Relaxed structures: MgLaPtGe2

One point defect at a time was put into MgLaPtGe2: La-on-Mg antisite; Ge vacancy; La vacancy. The perfect cell has 25 atoms. Its lattice was held, and the atoms relaxed.

MgLaPtGe2 (I-4m2), relaxed in r2SCAN+SOC:
{"group": "I-4m2", "cell": {"a": 4.254, "c": 11.055}, "sites": [["Ge", "4e", 0, 0, 0.3865], ["La", "2a", 0, 0, 0], ["Mg", "2d", 0, 0.5, 0.75], ["Pt", "2c", 0, 0.5, 0.25]]}

A neutral La-on-Mg antisite in MgLaPtGe2 (I-4m2), 25-atom cell, relaxed in r2SCAN:
{"group": "I-4", "cell": {"a": 9.51, "c": 11.084}, "sites": [["Ge", "4e", 0, 0, 0.1097], ["Ge", "8g", 0.1018, 0.2996, 0.625], ["Ge", "8g", 0.1043, 0.2887, 0.4054], ["La", "2b", 0, 0, 0.5], ["La", "2c", 0, 0.5, 0.25], ["La", "8g", 0.0974, 0.3008, 0.9946], ["Mg", "8g", 0.1065, 0.8108, 0.7497], ["Pt", "2d", 0, 0.5, 0.75], ["Pt", "8g", 0.1021, 0.8077, 0.2453]]}

A neutral La-on-Mg antisite in MgLaPtGe2 (I-4m2), 25-atom cell, relaxed in PBEsol:
{"group": "I-4", "cell": {"a": 9.415, "c": 11.043}, "sites": [["Ge", "4e", 0, 0, 0.1094], ["Ge", "8g", 0.1016, 0.2995, 0.6227], ["Ge", "8g", 0.1048, 0.2879, 0.4036], ["La", "2b", 0, 0, 0.5], ["La", "2c", 0, 0.5, 0.25], ["La", "8g", 0.0972, 0.3014, 0.9963], ["Mg", "8g", 0.1047, 0.8086, 0.7504], ["Pt", "2d", 0, 0.5, 0.75], ["Pt", "8g", 0.1018, 0.8062, 0.2457]]}

A neutral La-on-Mg antisite in MgLaPtGe2 (I-4m2), 25-atom cell, relaxed in r2SCAN+SOC:
{"group": "I-4", "cell": {"a": 9.513, "c": 11.055}, "sites": [["Ge", "4e", 0, 0, 0.1099], ["Ge", "8g", 0.1019, 0.2996, 0.6252], ["Ge", "8g", 0.1044, 0.2885, 0.405], ["La", "2b", 0, 0, 0.5], ["La", "2c", 0, 0.5, 0.25], ["La", "8g", 0.0974, 0.3009, 0.9946], ["Mg", "8g", 0.1062, 0.8107, 0.7497], ["Pt", "2d", 0, 0.5, 0.75], ["Pt", "8g", 0.1019, 0.8074, 0.2453]]}

A neutral Ge vacancy in MgLaPtGe2 (I-4m2), 25-atom cell, relaxed in r2SCAN:
24
Lattice="-2.1266 6.3797 5.542 -6.3797 -2.1266 5.542 2.1266 -6.3797 5.542" pbc="T T T"
Pt 0.002 -1.991 2.67
Mg -2.161 0.109 2.748
Ge -0.015 -0.029 4.317
La -2.128 -2.095 5.535
La -2.127 2.127 5.495
La -2.126 6.348 5.535
Ge 0 -4.253 6.572
Ge -4.222 -4.3 6.771
Ge -4.285 0.047 6.771
Ge -4.272 4.195 6.874
Pt -2.128 -0.136 8.212
Pt -2.073 -4.189 8.303
Mg 0.035 -2.236 8.29
Mg -4.253 -2.127 8.303
Pt -6.433 -0.065 8.303
Mg -3.671 2.081 8.513
Ge -2.333 -6.352 9.709
Ge -6.173 2.099 9.709
Ge -2.112 -2.097 9.859
La -4.23 -4.227 11.19
La -4.277 -0.027 11.19
Ge -6.361 -2.068 12.416
Pt -4.253 -2.127 13.876
Mg -6.962 0.046 14.056

A neutral Ge vacancy in MgLaPtGe2 (I-4m2), 25-atom cell, relaxed in PBEsol:
24
Lattice="-2.1053 6.3159 5.5217 -6.3159 -2.1053 5.5217 2.1053 -6.3159 5.5217" pbc="T T T"
Pt 0.007 -1.953 2.66
Mg -2.136 0.121 2.724
Ge -0.017 -0.019 4.315
La -2.118 -2.062 5.513
La -2.105 2.105 5.488
La -2.092 6.273 5.513
Ge 0 -4.211 6.48
Ge -4.175 -4.275 6.74
Ge -4.246 0.064 6.74
Ge -4.228 4.138 6.847
Mg 0.031 -2.226 8.246
Pt -2.113 -0.152 8.181
Pt -2.061 -4.151 8.261
Mg -4.211 -2.105 8.268
Pt -6.36 -0.059 8.261
Mg -3.627 2.064 8.531
Ge -2.299 -6.284 9.685
Ge -6.122 2.074 9.685
Ge -2.088 -2.086 9.836
La -4.191 -4.173 11.14
La -4.23 -0.038 11.14
Ge -6.298 -2.033 12.369
Pt -4.211 -2.105 13.825
Mg -6.9 0.042 14.053

A neutral Ge vacancy in MgLaPtGe2 (I-4m2), 25-atom cell, relaxed in r2SCAN+SOC:
24
Lattice="-2.1272 6.3817 5.5274 -6.3817 -2.1272 5.5274 2.1272 -6.3817 5.5274" pbc="T T T"
Pt 0.005 -1.99 2.663
Mg -2.161 0.108 2.739
Ge -0.015 -0.026 4.303
La -2.13 -2.095 5.514
La -2.127 2.127 5.483
La -2.124 6.35 5.514
Ge 0 -4.254 6.553
Ge -4.223 -4.306 6.758
Ge -4.286 0.051 6.758
Ge -4.271 4.195 6.863
Pt -2.132 -0.138 8.19
Pt -2.073 -4.19 8.276
Mg 0.034 -2.236 8.267
Mg -4.254 -2.127 8.28
Pt -6.436 -0.064 8.276
Mg -3.663 2.082 8.5
Ge -2.336 -6.352 9.677
Ge -6.173 2.098 9.677
Ge -2.112 -2.101 9.83
La -4.23 -4.224 11.162
La -4.279 -0.031 11.162
Ge -6.366 -2.067 12.391
Pt -4.254 -2.127 13.84
Mg -6.974 0.046 14.028

A neutral La vacancy in MgLaPtGe2 (I-4m2), 25-atom cell, relaxed in r2SCAN:
{"group": "I-4", "cell": {"a": 9.51, "c": 11.084}, "sites": [["Ge", "4e", 0, 0, 0.3896], ["Ge", "8g", 0.094, 0.2996, 0.8921], ["Ge", "8g", 0.1109, 0.3039, 0.1189], ["La", "8g", 0.1024, 0.3008, 0.4993], ["Mg", "2d", 0, 0.5, 0.75], ["Mg", "8g", 0.0925, 0.8153, 0.2384], ["Pt", "2c", 0, 0.5, 0.25], ["Pt", "8g", 0.1009, 0.7932, 0.7444]]}

A neutral La vacancy in MgLaPtGe2 (I-4m2), 25-atom cell, relaxed in PBEsol:
{"group": "I-4", "cell": {"a": 9.415, "c": 11.043}, "sites": [["Ge", "4e", 0, 0, 0.3898], ["Ge", "8g", 0.0927, 0.2992, 0.8929], ["Ge", "8g", 0.1112, 0.3037, 0.1181], ["La", "8g", 0.1017, 0.3002, 0.4989], ["Mg", "2d", 0, 0.5, 0.75], ["Mg", "8g", 0.0933, 0.8139, 0.2388], ["Pt", "2c", 0, 0.5, 0.25], ["Pt", "8g", 0.1016, 0.7928, 0.7441]]}

A neutral La vacancy in MgLaPtGe2 (I-4m2), 25-atom cell, relaxed in r2SCAN+SOC:
{"group": "I-4", "cell": {"a": 9.513, "c": 11.055}, "sites": [["Ge", "4e", 0, 0, 0.3894], ["Ge", "8g", 0.094, 0.2998, 0.8918], ["Ge", "8g", 0.1113, 0.3041, 0.1193], ["La", "8g", 0.1023, 0.3008, 0.4993], ["Mg", "2d", 0, 0.5, 0.75], ["Mg", "8g", 0.0922, 0.8156, 0.2381], ["Pt", "2c", 0, 0.5, 0.25], ["Pt", "8g", 0.1009, 0.7933, 0.7445]]}
